Relaxed point defects in MgZn7O8 (P3m1)

Each is one defect in a periodic cell, named by the atoms that it adds and removes. Nearby atoms may have rearranged, and its site needn't be the most stable one. Unless it was free, the lattice is the bulk crystal's, which may come from another functional.

Li in place of one Zn atom (LiMg12O96Zn83, charge -1), relaxed in r2SCAN:
192
Lattice="12.9554 0 -5.1993 -6.4777 11.2197 -5.1993 6.4777 11.2197 5.1993" pbc="T T T"
Mg 6.478 11.23 -10.388
O 8.097 8.408 -8.42
O 3.247 11.225 -8.417
O 6.478 11.211 -8.426
O 8.096 14.024 -8.423
Zn 8.106 6.539 -7.793
Zn 3.246 9.36 -7.802
Zn 6.481 9.354 -7.79
Zn 9.715 9.353 -7.799
Zn 1.631 12.163 -7.794
Zn 4.876 12.202 -7.799
Zn 8.081 12.2 -7.798
Zn 9.668 14.951 -7.799
O 9.726 3.753 -5.822
O 4.849 6.535 -5.816
O 8.115 6.532 -5.814
O 11.329 6.529 -5.821
O 3.238 9.347 -5.819
O 9.723 9.341 -5.817
O -0.002 9.366 -5.816
O 6.481 9.355 -5.81
O -1.613 12.149 -5.813
O 1.601 12.145 -5.813
O 4.868 12.139 -5.812
O 8.09 12.138 -5.811
O 11.354 12.143 -5.814
O 3.229 14.974 -5.811
O 6.479 14.959 -5.824
O 9.726 14.975 -5.812
O 8.115 17.766 -5.812
O 11.329 17.763 -5.811
Zn 4.881 14.038 -5.254
Zn 8.075 14.037 -5.253
Zn 6.478 16.803 -5.252
Zn 8.121 2.806 -5.198
Zn 11.354 2.815 -5.162
Zn 6.483 5.616 -5.204
Mg 9.726 5.604 -5.191
Zn 12.956 5.589 -5.16
Zn 1.61 8.408 -5.211
Zn 4.865 8.409 -5.206
Zn 8.095 8.405 -5.204
Zn 11.35 8.394 -5.199
Zn -3.251 11.238 -5.197
Mg -0.006 11.222 -5.197
Zn 3.24 11.233 -5.212
Mg 6.479 11.219 -5.206
Zn 9.716 11.226 -5.211
Mg 12.957 11.213 -5.195
Zn 1.627 14.021 -5.211
Zn 11.324 14.019 -5.212
Mg 9.715 16.83 -5.206
Zn 11.344 19.636 -5.203
O 4.858 2.808 -3.226
O 8.101 2.813 -3.217
O 11.339 2.808 -3.223
O -0.001 5.612 -3.248
O 3.234 5.609 -3.24
O 6.473 5.614 -3.22
O 9.709 5.614 -3.228
O 12.955 5.606 -3.222
O -1.621 8.412 -3.225
O 1.612 8.41 -3.227
O 4.854 8.411 -3.221
O 8.093 8.412 -3.219
O 11.337 8.406 -3.218
O 14.58 8.408 -3.217
O -3.247 11.218 -3.217
O -0.008 11.218 -3.231
O 3.231 11.216 -3.224
O 6.476 11.215 -3.237
O 9.723 11.213 -3.223
O 12.961 11.213 -3.229
O -1.626 14.029 -3.217
O 1.612 14.022 -3.222
O 4.851 14.021 -3.24
O 8.106 14.019 -3.24
O 11.344 14.019 -3.223
O 14.584 14.019 -3.227
O 0.001 16.834 -3.219
O 3.237 16.833 -3.235
O 6.479 16.839 -3.24
O 9.721 16.83 -3.237
O 12.96 16.826 -3.22
O 4.859 19.643 -3.223
O 8.101 19.642 -3.222
O 11.341 19.631 -3.219
Zn 4.858 0.94 -2.592
Zn 3.233 3.738 -2.592
Zn 6.484 3.74 -2.599
Zn 9.764 3.731 -2.599
Li 12.954 3.741 -2.603
Zn -1.614 6.54 -2.593
Zn 1.611 6.538 -2.591
Zn 4.85 6.54 -2.592
Zn 8.101 6.54 -2.591
Zn 11.367 6.506 -2.6
Zn 14.543 6.507 -2.6
Zn -0.004 9.348 -2.593
Zn 3.23 9.346 -2.602
Zn 6.476 9.349 -2.597
Zn 9.722 9.339 -2.603
Zn 12.958 9.335 -2.594
Zn 16.192 9.345 -2.598
Zn 11.34 12.149 -2.596
Zn -1.632 12.16 -2.595
Zn 1.613 12.153 -2.597
Zn 4.855 12.158 -2.614
Zn 8.099 12.156 -2.614
Zn 14.58 12.151 -2.592
Zn -0.011 14.96 -2.602
Zn 3.24 14.956 -2.613
Zn 6.479 14.959 -2.645
Zn 9.716 14.954 -2.613
Zn 12.964 14.953 -2.603
Zn -1.625 17.764 -2.592
Zn 1.62 17.767 -2.596
Zn 4.864 17.766 -2.613
Zn 8.095 17.765 -2.613
Zn 11.338 17.762 -2.597
Zn 6.481 20.575 -2.597
O 0.002 3.739 -0.659
O 6.478 14.959 -0.652
O 1.604 0.934 -0.623
O 6.469 3.738 -0.617
O 3.231 3.754 -0.622
O 1.627 6.53 -0.621
O 4.839 6.536 -0.614
O 8.101 6.54 -0.611
O 11.318 6.545 -0.613
O 3.235 9.345 -0.62
O 0.002 9.358 -0.614
O 6.474 9.363 -0.617
O 9.714 9.352 -0.619
O 12.957 9.37 -0.613
O 16.198 9.359 -0.616
O 1.608 12.144 -0.616
O 4.869 12.144 -0.63
O 8.085 12.145 -0.63
O 11.351 12.149 -0.616
O 14.567 12.152 -0.614
O 17.831 12.156 -0.622
O 0.003 14.961 -0.618
O 3.238 14.975 -0.63
O 9.721 14.975 -0.63
O 12.963 14.957 -0.621
O 1.632 17.761 -0.616
O 4.844 17.76 -0.629
O 8.112 17.758 -0.629
O 0.001 20.59 -0.614
O 3.238 20.575 -0.62
Zn 1.605 2.813 0.038
Zn 4.835 2.804 0.001
Mg 3.23 5.604 0.01
Zn 6.472 5.616 -0.005
Mg 9.717 5.609 -0.005
Zn 1.609 8.394 0.001
Zn 4.863 8.407 -0.004
Zn 8.089 8.412 -0.006
Zn 11.346 8.408 -0.013
Zn 14.568 8.409 -0.011
Zn 3.242 11.225 -0.009
Mg 6.477 11.222 -0.007
Zn 9.715 11.232 -0.012
Mg 12.96 11.225 0.004
Zn 16.206 11.241 0
Zn 1.631 14.019 -0.012
Zn 4.853 14.02 -0.031
Zn 8.104 14.022 -0.031
Zn 11.33 14.024 -0.01
Zn 0.001 16.839 -0.006
Mg 3.241 16.829 -0.007
Zn 6.478 16.835 -0.031
Mg 9.715 16.828 -0.005
Zn 1.611 19.635 -0.005
Zn 4.864 19.629 -0.009
O 3.246 5.614 1.972
O 4.865 8.417 1.979
O 8.097 8.42 1.979
O 3.244 11.219 1.974
O 6.48 11.225 1.957
O 9.717 11.228 1.972
O 12.958 11.227 1.969
O 4.859 14.021 1.951
O 8.102 14.024 1.95
O 3.243 16.825 1.958
Zn 6.478 9.36 2.607
Zn 9.717 9.358 2.598
Zn 4.862 12.161 2.606
Zn 8.096 12.164 2.605
Zn 3.25 14.955 2.606
Zn 6.48 14.959 2.58

Tl in place of one Mg atom (Mg5O48TlZn42, charge +1), loosely relaxed in r2SCAN:
96
Lattice="0 0 10.3986 9.7165 5.6098 0 0 11.2197 0" pbc="T T T"
Tl 0.002 0.001 0.009
Zn 1.662 2.885 0.001
Mg 3.239 5.61 -0.001
Zn 6.389 5.607 0.003
Zn 1.668 8.339 0.002
Zn 8.056 8.494 0.002
Zn 3.329 11.216 0.001
Mg 6.477 11.22 -0.001
Zn 8.05 13.95 0.002
O 1.621 2.797 1.972
O 4.858 2.805 1.963
O 0 5.611 1.964
O 3.239 5.609 1.958
O 6.483 5.614 1.973
O 1.613 8.417 1.972
O 4.86 8.414 1.964
O 8.096 8.407 1.972
O 3.233 11.224 1.972
O 6.478 11.22 1.959
O 8.104 14.027 1.973
O 0 -0.001 2.171
Zn 0 3.745 2.594
Zn 3.248 3.745 2.603
Zn 6.473 3.737 2.595
Zn 1.62 6.534 2.604
Zn 4.848 6.55 2.604
Zn 3.244 9.347 2.594
Zn 6.469 9.355 2.604
Zn 8.097 12.144 2.604
Zn 4.867 12.16 2.603
Zn 1.681 0.97 2.684
Zn 8.035 6.58 2.684
Zn 0.001 9.278 2.684
O 1.613 0.931 4.64
O 6.468 3.733 4.567
O 0.001 3.753 4.566
O 3.237 3.753 4.571
O 1.633 6.541 4.572
O 4.848 6.536 4.572
O 8.103 6.542 4.64
O 3.251 9.344 4.565
O 0.002 9.356 4.64
O 6.481 9.363 4.572
O 4.868 12.146 4.571
O 8.084 12.15 4.572
Mg 0 0 5.229
Zn 1.62 2.825 5.189
Zn 4.839 2.793 5.185
Zn 0.001 5.634 5.186
Mg 3.239 5.609 5.186
Zn 6.459 5.6 5.189
Zn 1.641 8.404 5.189
Zn 4.88 8.403 5.186
Zn 8.099 8.437 5.189
Zn 3.257 11.209 5.189
Mg 6.477 11.22 5.186
Zn 8.081 14.014 5.189
O 3.239 5.61 7.146
O 6.477 11.22 7.145
O 0 0.001 7.227
O 1.621 2.83 7.168
O 4.855 2.803 7.166
O 0 5.615 7.167
O 6.456 5.599 7.168
O 1.641 8.402 7.168
O 4.863 8.413 7.167
O 8.096 8.44 7.168
O 3.261 11.209 7.169
O 8.077 14.012 7.169
Zn 1.66 0.959 7.712
Zn 8.056 6.569 7.713
Zn 0.001 9.303 7.714
Zn 6.469 3.735 7.793
Zn 0 3.752 7.794
Zn 3.25 3.751 7.79
Zn 1.624 6.531 7.79
Zn 4.844 6.548 7.79
Zn 3.249 9.344 7.794
Zn 6.468 9.362 7.79
Zn 8.092 12.141 7.79
Zn 4.873 12.158 7.79
O 1.768 1.021 9.715
O 7.95 6.63 9.715
O 0.001 9.181 9.716
O 0.001 3.723 9.777
O 3.272 3.772 9.766
O 6.495 3.75 9.776
O 1.632 6.501 9.766
O 4.814 6.555 9.766
O 3.225 9.358 9.777
O 6.447 9.383 9.766
O 8.084 12.112 9.766
O 4.903 12.167 9.766
Zn 4.859 2.806 10.382
Zn -0.001 5.614 10.383
Zn 4.863 8.412 10.383

Tl in place of one Mg atom (Mg5O48TlZn42, charge -1), loosely relaxed in r2SCAN:
96
Lattice="0 0 10.3986 9.7165 5.6098 0 0 11.2197 0" pbc="T T T"
Mg 3.239 5.61 0.018
Mg 6.478 11.22 0.017
Tl 0.005 0.004 0.18
O 1.635 2.803 1.966
O 4.86 2.806 1.972
O 0.001 5.612 1.97
O 3.24 5.611 1.973
O 6.475 5.624 1.966
O 1.614 8.405 1.966
O 4.861 8.415 1.971
O 8.085 8.413 1.965
O 3.245 11.233 1.966
O 6.479 11.22 1.972
O 8.109 14.014 1.967
Zn 0.002 3.734 2.566
Zn 3.249 3.744 2.602
Zn 6.488 3.745 2.568
Zn 1.619 6.537 2.603
Zn 4.852 6.55 2.603
Zn 3.235 9.354 2.566
Zn 6.471 9.354 2.603
Zn 8.099 12.146 2.603
Zn 4.867 12.161 2.603
Zn 1.682 0.971 2.689
Zn 8.038 6.582 2.689
Zn 0.004 9.281 2.689
O 0.001 0.001 2.802
O 6.456 3.727 4.543
O 0 3.765 4.542
O 3.26 9.337 4.542
O 3.255 3.773 4.57
O 1.64 6.515 4.571
O 4.822 6.542 4.571
O 6.462 9.382 4.571
O 8.077 12.124 4.571
O 4.895 12.152 4.57
O 1.714 0.989 4.681
O 8.002 6.599 4.681
O 0 9.241 4.681
Mg -0.001 0 4.958
Zn 4.836 2.792 5.193
Zn 1.626 2.861 5.194
Zn 0 5.635 5.192
Mg 3.239 5.61 5.21
Zn 6.427 5.587 5.197
Zn 1.665 8.383 5.196
Zn 4.88 8.402 5.192
Zn 8.093 8.469 5.196
Zn 3.29 11.197 5.195
Mg 6.478 11.219 5.21
Zn 8.053 13.991 5.196
O 9.715 5.609 7.007
O 4.848 2.799 7.171
O 1.614 2.857 7.156
O 0 5.621 7.17
O 3.238 5.609 7.165
O 6.435 5.581 7.159
O 1.665 8.392 7.159
O 4.868 8.408 7.17
O 8.1 8.465 7.159
O 3.281 11.189 7.157
O 6.477 11.22 7.165
O 8.051 14.002 7.159
Zn 1.61 0.93 7.653
Zn 8.105 6.539 7.656
Zn -0.001 9.36 7.656
Zn 3.239 3.737 7.813
Zn 6.468 3.734 7.811
Zn 1.618 6.543 7.813
Zn 4.857 6.546 7.813
Zn 3.247 9.343 7.811
Zn 6.475 9.349 7.813
Zn 9.715 9.36 7.811
Zn 4.856 12.155 7.814
Zn 8.098 12.153 7.813
O 1.868 1.078 9.572
O 7.856 6.685 9.578
O 0.001 9.072 9.578
O 0 3.745 9.791
O 6.474 3.737 9.791
O 3.268 3.787 9.783
O 1.644 6.497 9.783
O 4.804 6.548 9.783
O 3.243 9.347 9.79
O 6.449 9.395 9.783
O 8.073 12.107 9.782
O 4.913 12.157 9.783
Zn 1.648 2.819 10.37
Zn 4.84 2.794 10.384
Zn 0 5.63 10.384
Zn 6.451 5.627 10.37
Zn 1.619 8.383 10.37
Zn 4.876 8.405 10.384
Zn 8.069 8.43 10.37
Zn 3.265 11.236 10.37
Zn 8.099 13.994 10.371

Tl in place of one Mg atom (Mg5O48TlZn42, atomic moments summing to 0.8 μB), loosely relaxed in r2SCAN:
96
Lattice="0 0 10.3986 9.7165 5.6098 0 0 11.2197 0" pbc="T T T"
Mg 3.239 5.611 0.013
Mg 6.478 11.22 0.013
Tl 0.005 0.002 0.077
O 1.628 2.808 1.969
O 4.857 2.804 1.969
O 0.001 5.613 1.969
O 3.239 5.61 1.971
O 6.471 5.616 1.969
O 1.618 8.407 1.969
O 4.861 8.414 1.97
O 8.09 8.418 1.969
O 3.246 11.226 1.969
O 6.478 11.22 1.97
O 8.099 14.016 1.969
O 9.716 5.61 2.398
Zn 0 3.742 2.583
Zn 3.25 3.746 2.606
Zn 6.478 3.74 2.584
Zn 1.619 6.534 2.607
Zn 4.848 6.552 2.607
Zn 3.24 9.349 2.584
Zn 6.467 9.355 2.607
Zn 8.098 12.143 2.606
Zn 4.869 12.162 2.606
Zn 1.69 0.976 2.674
Zn 8.026 6.587 2.674
Zn 0 9.268 2.674
O 1.653 0.953 4.644
O 6.461 3.73 4.558
O 0.001 3.76 4.557
O 3.243 3.759 4.574
O 1.635 6.533 4.575
O 4.84 6.537 4.575
O 8.064 6.565 4.645
O 0.001 9.31 4.645
O 3.257 9.34 4.557
O 6.476 9.369 4.575
O 4.877 12.147 4.574
O 8.082 12.142 4.574
Mg 0 -0.001 5.098
Zn 1.62 2.837 5.192
Zn 4.836 2.792 5.194
Zn 0.001 5.636 5.194
Mg 3.239 5.61 5.196
Zn 6.451 5.593 5.194
Zn 1.65 8.4 5.195
Zn 4.881 8.402 5.194
Zn 8.1 8.448 5.194
Zn 3.267 11.202 5.193
Mg 6.478 11.22 5.196
Zn 8.07 14.009 5.194
O -0.001 0 7.101
O 1.617 2.838 7.163
O 4.851 2.801 7.172
O 0.001 5.618 7.172
O 3.239 5.61 7.153
O 6.451 5.592 7.165
O 1.647 8.401 7.165
O 4.866 8.411 7.172
O 8.1 8.446 7.165
O 3.266 11.201 7.164
O 6.478 11.219 7.153
O 8.068 14.01 7.164
Zn 1.627 0.94 7.691
Zn 8.089 6.549 7.696
Zn 9.715 14.951 7.696
Zn 0 3.75 7.803
Zn 3.242 3.746 7.802
Zn 6.469 3.735 7.803
Zn 1.623 6.539 7.804
Zn 4.851 6.545 7.803
Zn 3.248 9.345 7.803
Zn 6.474 9.356 7.803
Zn 8.094 12.148 7.803
Zn 4.865 12.154 7.803
O 1.814 1.047 9.654
O 7.91 6.653 9.661
O 0 9.134 9.66
O 0.001 3.74 9.784
O 6.477 3.739 9.784
O 3.27 3.783 9.774
O 1.641 6.498 9.775
O 4.807 6.551 9.775
O 3.24 9.35 9.784
O 6.448 9.392 9.775
O 8.077 12.107 9.774
O 4.911 12.16 9.775
Zn 4.842 2.796 10.384
Zn 1.654 2.858 10.385
Zn 0 5.628 10.384
Zn 6.416 5.612 10.385
Zn 1.648 8.361 10.385
Zn 4.874 8.406 10.384
Zn 8.065 8.467 10.385
Zn 3.302 11.222 10.385
Zn 8.069 13.97 10.385

Ag in place of one Zn atom (AgMg6O48Zn41, charge -1), relaxed in r2SCAN:
96
Lattice="0 0 10.3986 9.7165 5.6098 0 0 11.2197 0" pbc="T T T"
Zn 6.475 5.616 0.006
Zn 1.614 8.417 0.006
Zn 4.871 8.41 0.006
Mg 6.481 11.219 0.015
Zn 8.102 14.022 0.001
O 1.621 2.802 1.916
O 3.228 5.638 1.943
O 9.684 5.595 1.938
O 0.003 5.644 1.958
O 6.465 5.61 1.985
O 1.62 8.428 1.984
O 4.861 8.413 1.978
O 8.082 8.396 1.961
O 3.267 11.213 1.958
O 6.487 11.21 1.974
O 4.881 14.005 1.955
O 8.096 14.024 1.975
Zn 1.612 0.932 2.551
Zn 0.01 3.745 2.551
Zn 3.237 3.735 2.559
Zn 4.84 6.543 2.616
Zn 8.097 6.539 2.611
Zn 1.617 6.552 2.612
Zn 6.485 9.338 2.617
Zn 3.247 9.36 2.613
Zn 4.865 12.154 2.612
Zn 8.103 12.155 2.617
Zn 6.472 14.955 2.611
Zn 9.711 14.968 2.615
O 3.474 3.892 4.462
O 9.495 9.489 4.462
O 1.603 11.853 4.451
O 8.102 6.536 4.588
O 1.632 6.552 4.589
O 4.867 6.565 4.588
O 3.256 9.31 4.583
O 6.449 9.365 4.585
O 4.878 12.133 4.589
O 8.061 12.176 4.585
O 9.694 14.941 4.587
O 6.509 14.963 4.582
Ag 1.644 2.765 5.246
Mg 3.252 5.635 5.197
Zn 6.471 5.609 5.186
Zn 1.61 8.429 5.186
Zn 4.874 8.41 5.213
Zn 8.085 8.414 5.187
Zn 3.242 11.209 5.187
Mg 6.486 11.212 5.198
Zn 9.709 11.249 5.186
Zn 4.859 14.011 5.18
Zn 8.097 14.018 5.213
Mg 9.699 16.802 5.198
O 3.249 5.623 7.168
O 6.481 5.615 7.176
O 1.618 8.416 7.176
O 4.86 8.416 7.197
O 8.081 8.42 7.18
O 3.244 11.209 7.18
O 6.477 11.222 7.164
O 9.711 11.24 7.178
O 4.867 14.024 7.175
O 8.097 14.029 7.197
O 9.712 16.824 7.168
O 1.614 2.812 7.547
Zn 6.476 3.748 7.799
Zn 3.265 3.756 7.816
Zn 1.621 6.545 7.797
Zn 4.868 6.549 7.808
Zn 8.101 6.553 7.797
Zn 0.003 9.349 7.803
Zn 3.236 9.344 7.802
Zn 6.471 9.359 7.81
Zn 9.685 9.375 7.812
Zn 1.621 12.129 7.818
Zn 4.854 12.157 7.797
Zn 8.09 12.158 7.805
O 6.485 3.746 9.775
O 3.277 3.773 9.812
O 4.854 6.544 9.781
O 8.099 6.538 9.774
O 1.632 6.551 9.773
O 3.243 9.337 9.778
O 6.47 9.37 9.783
O 9.683 9.376 9.809
O 1.605 12.11 9.813
O 4.878 12.135 9.772
O 8.075 12.155 9.779
O 9.715 14.964 9.778
Zn 1.627 2.804 10.306
Zn -0.001 5.638 10.39
Mg 3.24 5.625 10.394
Mg 9.701 5.602 10.39
Zn 8.082 8.411 10.392
Zn 3.245 11.218 10.39
Zn 4.865 14.005 10.386

Ag in place of one Zn atom (AgMg6O48Zn41, charge +1, atomic moments summing to 1.9 μB), relaxed in r2SCAN:
96
Lattice="0 0 10.3986 9.7165 5.6098 0 0 11.2197 0" pbc="T T T"
Mg 0.003 11.214 0.004
Mg 6.477 11.226 0
O 1.778 2.742 1.882
O 0.031 5.787 1.877
O 0.006 0.015 1.975
O 3.245 5.614 1.965
O 6.47 5.593 1.972
O 7.958 8.337 1.953
O 1.629 8.445 1.969
O 4.846 8.413 1.966
O 3.252 11.222 1.972
O 6.497 11.223 1.972
O 4.879 14.016 1.964
O 8.103 14.036 1.972
Ag 0.005 3.746 2.62
Zn 3.292 3.753 2.601
Zn 4.867 6.548 2.602
Zn 8.08 6.497 2.62
Zn 1.661 6.591 2.603
Zn 0.006 9.357 2.602
Zn 3.245 9.36 2.6
Zn 6.425 9.366 2.617
Zn 1.636 12.141 2.603
Zn 4.869 12.156 2.601
Zn 8.102 12.177 2.602
Zn 6.482 14.95 2.602
O 1.605 0.935 4.574
O 3.221 3.743 4.572
O 1.615 6.529 4.574
O 4.848 6.529 4.573
O 8.099 6.53 4.584
O 3.234 9.345 4.572
O 6.461 9.355 4.582
O 4.864 12.142 4.573
O 8.09 12.141 4.572
O 6.469 14.948 4.573
O 9.713 14.97 4.575
O 9.672 9.321 4.788
Zn 1.642 2.783 5.238
Mg 3.235 5.606 5.186
Zn 6.469 5.6 5.198
Zn 1.609 8.41 5.19
Zn 4.848 8.394 5.199
Zn 3.237 11.222 5.191
Mg 6.473 11.217 5.197
Zn 9.709 11.248 5.233
Zn 4.841 14.008 5.189
Zn 8.101 14.021 5.189
Mg 9.714 16.826 5.2
Zn 8.02 8.372 5.261
O 3.243 5.613 7.146
O 1.624 2.802 7.21
O 0 5.618 7.204
O 6.475 5.605 7.176
O 9.714 5.61 7.163
O 1.614 8.419 7.168
O 4.855 8.414 7.176
O 8.073 8.401 7.23
O 3.237 11.219 7.169
O 6.472 11.221 7.16
O 4.856 14.02 7.166
O 8.097 14.024 7.167
Zn 3.254 3.753 7.793
Zn 4.858 6.545 7.8
Zn 8.093 6.523 7.815
Zn 1.637 6.554 7.792
Zn 3.235 9.349 7.792
Zn 9.705 9.346 7.792
Zn 6.457 9.362 7.812
Zn 1.617 12.138 7.802
Zn 4.853 12.155 7.802
Zn 8.081 12.161 7.798
Zn 6.475 14.953 7.791
Zn 9.713 14.96 7.802
O 0.002 3.739 9.789
O 3.26 3.768 9.763
O 4.86 6.542 9.777
O 8.112 6.534 9.792
O 1.656 6.552 9.762
O 0 9.361 9.781
O 3.246 9.35 9.772
O 6.482 9.37 9.789
O 1.609 12.136 9.776
O 4.867 12.146 9.779
O 8.079 12.155 9.771
O 6.48 14.957 9.77
Zn 1.654 2.797 10.314
Zn 0.012 5.643 10.313
Mg 3.252 5.618 10.391
Zn 6.477 5.609 10.384
Zn 1.617 8.417 10.383
Zn 4.871 8.409 10.377
Zn 8.086 8.407 10.367
Zn 3.241 11.222 10.384
Zn 4.852 14.016 10.375
Zn 8.102 14.024 10.384

Ag in place of one Zn atom (AgMg6O48Zn41, atomic moments summing to 0.9 μB), relaxed in r2SCAN:
96
Lattice="0 0 10.3986 9.7165 5.6098 0 0 11.2197 0" pbc="T T T"
Mg 3.25 5.616 0.004
Mg 6.476 11.222 0.005
Mg 9.713 16.822 0.008
O 1.767 2.747 1.875
O 0.045 5.795 1.883
O 7.899 8.287 1.885
O -0.001 0.008 1.975
O 3.247 5.614 1.97
O 6.452 5.566 1.972
O 4.829 8.415 1.973
O 1.627 8.454 1.971
O 3.246 11.231 1.974
O 6.495 11.217 1.973
O 4.871 14.009 1.968
O 8.101 14.027 1.975
Ag 0.008 3.747 2.618
Zn 3.279 3.752 2.603
Zn 8.067 6.509 2.607
Zn 1.665 6.594 2.609
Zn 4.873 6.551 2.599
Zn 6.455 9.344 2.606
Zn 3.241 9.369 2.601
Zn 4.871 12.15 2.601
Zn 1.622 12.151 2.601
Zn 8.109 12.161 2.602
Zn 6.477 14.938 2.605
Zn 9.715 14.965 2.604
O 1.61 0.938 4.575
O 3.235 3.745 4.576
O 1.629 6.545 4.582
O 4.848 6.528 4.575
O 8.099 6.529 4.583
O 3.238 9.352 4.577
O 6.466 9.355 4.581
O 4.872 12.138 4.574
O 8.095 12.146 4.575
O 6.47 14.946 4.579
O 9.713 14.975 4.578
O 9.695 9.346 4.879
Mg 0 0.004 5.192
Zn 1.643 2.795 5.239
Zn 0.006 5.646 5.24
Mg 3.237 5.606 5.189
Zn 6.473 5.604 5.191
Zn 1.611 8.419 5.192
Zn 4.859 8.394 5.188
Zn 8.047 8.384 5.239
Zn 3.24 11.228 5.19
Mg 6.484 11.214 5.189
Zn 4.843 14.004 5.19
Zn 8.102 14.02 5.19
O 3.248 5.614 7.15
O 1.643 2.792 7.226
O 0.005 5.645 7.226
O 6.471 5.602 7.169
O 1.619 8.427 7.17
O 4.853 8.412 7.167
O 8.063 8.395 7.226
O 0.002 11.216 7.154
O 3.242 11.22 7.169
O 6.474 11.224 7.151
O 4.858 14.02 7.168
O 8.098 14.03 7.17
Zn 9.706 9.351 7.74
Zn 3.255 3.754 7.804
Zn 4.863 6.548 7.803
Zn 8.095 6.522 7.806
Zn 1.644 6.559 7.799
Zn 3.242 9.351 7.795
Zn 6.458 9.362 7.805
Zn 1.618 12.136 7.807
Zn 4.858 12.155 7.801
Zn 8.081 12.163 7.802
Zn 6.475 14.955 7.795
Zn 9.715 14.963 7.804
O 3.252 3.767 9.774
O 4.856 6.54 9.778
O 8.111 6.512 9.772
O 1.66 6.553 9.77
O 3.246 9.349 9.773
O 6.464 9.378 9.771
O 9.712 9.354 9.75
O 1.605 12.128 9.78
O 4.867 12.144 9.778
O 8.073 12.155 9.776
O 6.473 14.951 9.772
O 9.715 14.969 9.781
Zn 1.625 2.801 10.311
Zn 0.011 5.634 10.32
Zn 8.078 8.402 10.345
Zn 6.48 5.61 10.39
Zn 1.617 8.416 10.388
Zn 4.877 8.409 10.39
Zn 3.24 11.222 10.387
Zn 4.844 14.014 10.383
Zn 8.1 14.022 10.387

P in place of one O atom (Mg6O47PZn42, charge -1), relaxed in r2SCAN:
96
Lattice="0 0 10.3986 9.7165 5.6098 0 0 11.2197 0" pbc="T T T"
Mg 3.235 5.608 0.038
Zn 6.471 5.619 0.013
Mg 9.714 5.609 0.038
Zn 1.609 8.417 0.015
Zn 4.867 8.398 0.018
Zn 3.241 11.229 0.018
Mg 6.474 11.218 0.037
Zn 4.847 14.011 0.02
Zn 8.103 14.027 0.015
O 1.662 2.779 1.816
O 8.044 8.387 1.815
O 9.71 11.286 1.811
O 3.206 5.598 1.997
O 6.458 5.614 1.986
O 9.713 5.634 1.998
O 1.609 8.431 1.986
O 4.853 8.4 1.989
O 3.253 11.224 1.99
O 6.5 11.208 1.996
O 4.856 14.014 1.99
O 8.098 14.041 1.985
Zn 9.708 9.359 2.348
Zn 1.63 0.981 2.609
Zn 3.199 3.709 2.613
Zn 6.47 3.743 2.6
Zn 1.566 6.541 2.609
Zn 4.83 6.532 2.618
Zn 8.079 6.59 2.607
Zn 6.507 9.319 2.61
Zn 3.24 9.35 2.599
Zn 4.881 12.146 2.618
Zn 8.138 12.153 2.607
Zn 9.712 14.977 2.617
P 0.006 3.749 4.57
O 3.362 3.714 4.58
O 6.475 3.744 4.567
O 4.79 6.502 4.588
O 8.016 6.456 4.576
O 1.656 6.667 4.577
O 6.354 9.323 4.578
O 3.24 9.351 4.567
O 1.697 12.063 4.578
O 4.918 12.113 4.589
O 8.05 12.277 4.576
O 9.714 15.037 4.587
Mg 3.168 5.571 5.17
Zn 6.401 5.583 5.208
Mg 9.714 5.684 5.172
Zn 4.79 8.354 5.206
Zn 1.606 8.504 5.205
Zn 3.311 11.188 5.21
Mg 6.538 11.182 5.171
Zn 4.926 13.966 5.206
Zn 8.107 14.114 5.206
Zn 1.807 2.697 5.272
Zn 7.912 8.309 5.263
Zn 9.709 11.45 5.27
O 3.231 5.606 7.14
O 9.712 5.608 7.141
O 6.479 11.217 7.14
O 6.447 5.599 7.191
O 4.833 8.397 7.188
O 1.62 8.452 7.189
O 3.265 11.207 7.194
O 4.882 14.008 7.189
O 8.092 14.059 7.189
O 1.695 2.758 7.277
O 8.019 8.373 7.268
O 9.714 11.323 7.276
Zn 0 3.751 7.617
Zn 6.471 3.743 7.828
Zn 3.284 3.757 7.812
Zn 4.835 6.536 7.815
Zn 8.09 6.499 7.808
Zn 1.66 6.584 7.811
Zn 3.244 9.349 7.83
Zn 6.43 9.367 7.811
Zn 1.619 12.102 7.81
Zn 4.876 12.148 7.815
Zn 8.051 12.191 7.812
Zn 9.712 14.972 7.816
O 9.716 9.358 9.661
O 6.471 3.739 9.799
O 3.275 3.774 9.779
O 4.838 6.531 9.792
O 8.108 6.496 9.776
O 1.67 6.563 9.777
O 3.242 9.349 9.8
O 6.437 9.384 9.778
O 1.604 12.104 9.778
O 4.871 12.143 9.793
O 8.04 12.173 9.777
O 9.714 14.978 9.793
Zn 8.086 8.411 10.249
Zn 9.713 11.246 10.247
Zn 1.629 2.8 10.25
